Relaxed surfaces of AcOSe (Cmce)

Miller indices refer to the conventional cell with roughly a = 14.1 Å, b = 6.3 Å, c = 6.3 Å. A slab's termination, or an adsorbate's site, needn't be the most stable one. Unless it was free, the lattice is the bulk crystal's, which may come from another functional.

A (311) slab (16 Ac, 16 O and 16 Se atoms), relaxed in r2SCAN:
48
Lattice="8.8448 0 0 -2.2091 9.7035 0 0 0 27.2308" pbc="T T F"
Se 6.641 5.126 7.086
O -0.006 9.059 8.223
O 4.425 9.145 8.311
Ac 4.375 0.21 8.84
Ac 0.039 0.268 8.821
Se 1.067 3.495 8.83
Se 3.489 3.499 8.785
Ac -0.069 6.697 8.896
Ac 4.505 6.75 8.89
Se 6.667 4.079 9.237
O 2.195 7.577 9.597
O 6.661 7.709 9.726
Se 2.117 1.336 11.226
O 0.01 6.25 11.333
O 4.417 6.272 11.282
Se 5.405 0.706 11.842
Se 7.791 0.786 11.788
Ac 4.391 3.852 11.945
Ac 0.026 3.873 11.982
Ac 2.219 7.118 12.08
Ac 6.629 7.084 12.123
O 2.242 4.743 12.815
O 6.602 4.678 12.816
Se 0.003 9.397 12.973
Se 4.418 8.253 14.258
O 4.388 3.205 14.416
O 0.028 3.269 14.415
Ac 0.001 0.864 15.108
Ac 4.411 0.829 15.151
Ac 6.604 4.074 15.249
Ac 2.239 4.095 15.286
Se -1.161 7.161 15.443
Se 1.225 7.241 15.389
O 2.213 1.675 15.949
O 6.62 1.698 15.897
Se 4.513 6.612 16.005
O -0.031 0.238 17.505
O 4.435 0.37 17.634
Se -0.037 3.868 17.994
Ac 2.125 1.197 18.341
Ac 6.699 1.251 18.335
Se 3.141 4.448 18.445
Se 5.563 4.452 18.401
Ac 2.255 7.738 18.391
Ac 6.591 7.68 18.41
O -0.004 8.506 18.919
O 4.427 8.592 19.008
Se -0.01 2.822 20.145

A (100) slab (8 Ac, 8 O and 8 Se atoms), relaxed in r2SCAN:
24
Lattice="6.2532 0 0 0 6.2553 0 0 0 29.9638" pbc="T T F"
Se 4.711 1.414 7.847
Se 6.247 6.137 8.86
Ac 6.206 2.925 10.26
Ac 3.199 6.176 10.26
O 1.571 4.527 11.35
O 1.645 1.446 11.463
O 4.692 1.469 11.527
O 4.647 4.515 11.459
Ac 0.03 6.09 12.578
Ac 3.111 3.014 12.701
Se 3.966 0.707 14.972
Se 0.834 2.14 14.976
Se 5.401 3.841 14.986
Se 2.268 5.273 14.982
Ac 6.249 6.14 17.26
Ac 3.077 2.961 17.38
O 4.667 4.594 18.432
O 4.713 1.387 18.5
O 1.463 4.572 18.496
O 1.536 1.398 18.609
Ac 6.162 3.047 19.699
Ac 3.154 6.052 19.7
Se 3.115 3.01 21.101
Se 4.653 4.543 22.111

A (111) slab (12 Ac, 12 O and 12 Se atoms), relaxed in r2SCAN with the first 14 atoms held:
36
Lattice="7.7418 0 0 -2.5271 8.4762 0 0 0 28.4606" pbc="T T F"
Se 3.61 0.022 12.118
Se 1.766 6.203 12.121
O 6.547 1.976 13.193
O 5.306 6.18 13.156
Se 2.346 3.009 13.263
Ac 0.551 0.169 13.534
Ac -0.713 4.407 13.534
Ac 4.824 1.443 14.927
Ac 3.561 5.681 14.927
Se 0.502 7.079 15.198
O 5.284 3.907 15.304
O 4.043 8.112 15.267
Se 1.766 1.589 16.343
Se 1.082 3.885 16.339
Se 4.505 1.229 7.807
Se 2.491 7.575 8.778
O 0.252 2.375 9.256
O -1.084 6.568 9.284
Ac 1.818 0.499 9.408
Ac 0.489 4.775 9.474
Ac 6.12 1.768 10.648
Ac 4.837 6.092 10.742
Se 3.107 3.197 10.931
O 0.072 0.01 11.139
O -1.172 4.255 11.084
O 5.303 1.601 17.321
O 4.02 5.833 17.377
Se -0.259 6.891 17.529
Ac 5.753 3.996 17.719
Ac 4.469 8.32 17.812
Ac 2.359 5.312 18.987
Ac 3.557 1.113 19.052
O 3.932 3.52 19.176
O 2.596 7.713 19.205
Se 0.358 2.513 19.682
Se 0.87 0.382 20.654

A (312) slab (20 Ac, 20 O and 20 Se atoms), relaxed in r2SCAN:
60
Lattice="9.9518 0 0 -2.0908 11.5681 0 0 0 27.81" pbc="T T F"
O 3.061 3.96 8.146
Ac 0.863 3.263 8.284
Se 7.655 2.283 8.617
Se 0.155 6.257 8.741
Se 2.067 8.916 8.75
O 2.021 1.533 9.245
Ac 4.36 2.152 9.215
Ac 3.622 6.046 9.202
O 5.85 6.925 9.339
Se 3.644 10.599 9.407
Ac 7.281 5.235 10.305
O 4.961 4.246 10.371
Ac 6.448 9.017 10.369
O -1.378 9.998 10.646
Se 7.99 1.261 10.767
Ac 1.536 0.554 11.407
Se 0.153 3.601 11.364
Ac 0.141 8.321 11.404
O 3.947 1.591 11.529
O 7.78 7.298 11.543
Se 3.491 8.201 11.691
Se 1.765 5.312 11.863
Ac 4.533 3.681 12.749
O 6.827 4.659 12.744
O 0.849 10.469 12.684
Ac 3.119 11.388 12.721
Se 5.968 9.768 13.621
Se 4.074 7.008 13.667
O 5.85 1.924 13.936
Ac 8.15 2.916 13.895
Ac 7.44 6.774 13.915
O -0.213 7.766 13.874
Se 1.564 2.682 14.143
Se 7.531 11.49 14.189
O 8.763 5.031 15.066
Ac 1.104 6.008 15.061
Ac 0.428 9.87 15.089
O 2.698 10.789 15.127
Se 3.873 4.378 15.948
Se 2.147 1.488 16.119
O 7.809 2.392 16.267
O 1.691 8.099 16.281
Ac 5.497 1.369 16.406
Se 5.485 6.089 16.446
Ac 4.102 9.136 16.403
Se 7.6 8.429 17.043
O 4.925 11.26 17.164
Ac 9.142 0.672 17.441
O 0.677 5.444 17.439
Ac 8.308 4.455 17.505
Se -0.097 10.659 18.403
O -0.213 2.765 18.471
Ac 2.016 3.644 18.608
Ac 1.277 7.538 18.595
O 3.617 8.157 18.565
Se 3.57 0.774 19.06
Se 5.482 3.433 19.069
Se 7.935 7.407 19.193
Ac 4.775 6.427 19.526
O 2.576 5.73 19.664

A (110) slab (8 Ac, 8 O and 8 Se atoms), relaxed in r2SCAN:
24
Lattice="6.2532 0 0 0 7.7418 0 0 0 26.2706" pbc="T T F"
Se 4.137 6.788 7.651
Ac 6.221 4.31 8.242
O 4.803 2.756 9.032
O 1.361 2.718 9.092
Se 2.471 6.288 9.319
Ac 6.189 0.897 9.813
Ac 3.093 3.068 10.713
Se 5.377 5.601 10.953
O 1.513 1.291 11.747
O 4.659 1.329 11.69
Se 0.863 4.9 12.434
Ac 3.091 7.365 12.648
Ac 6.218 1.801 13.623
Se 3.989 4.266 13.837
O 4.639 0.133 14.524
O 1.532 0.095 14.581
Se 2.251 3.564 15.317
Ac 6.219 6.097 15.558
Ac 3.063 0.527 16.457
Se 5.598 2.878 16.952
O 1.676 6.41 17.239
O 4.488 6.448 17.179
Ac 3.094 4.856 18.029
Se 1.01 2.377 18.62
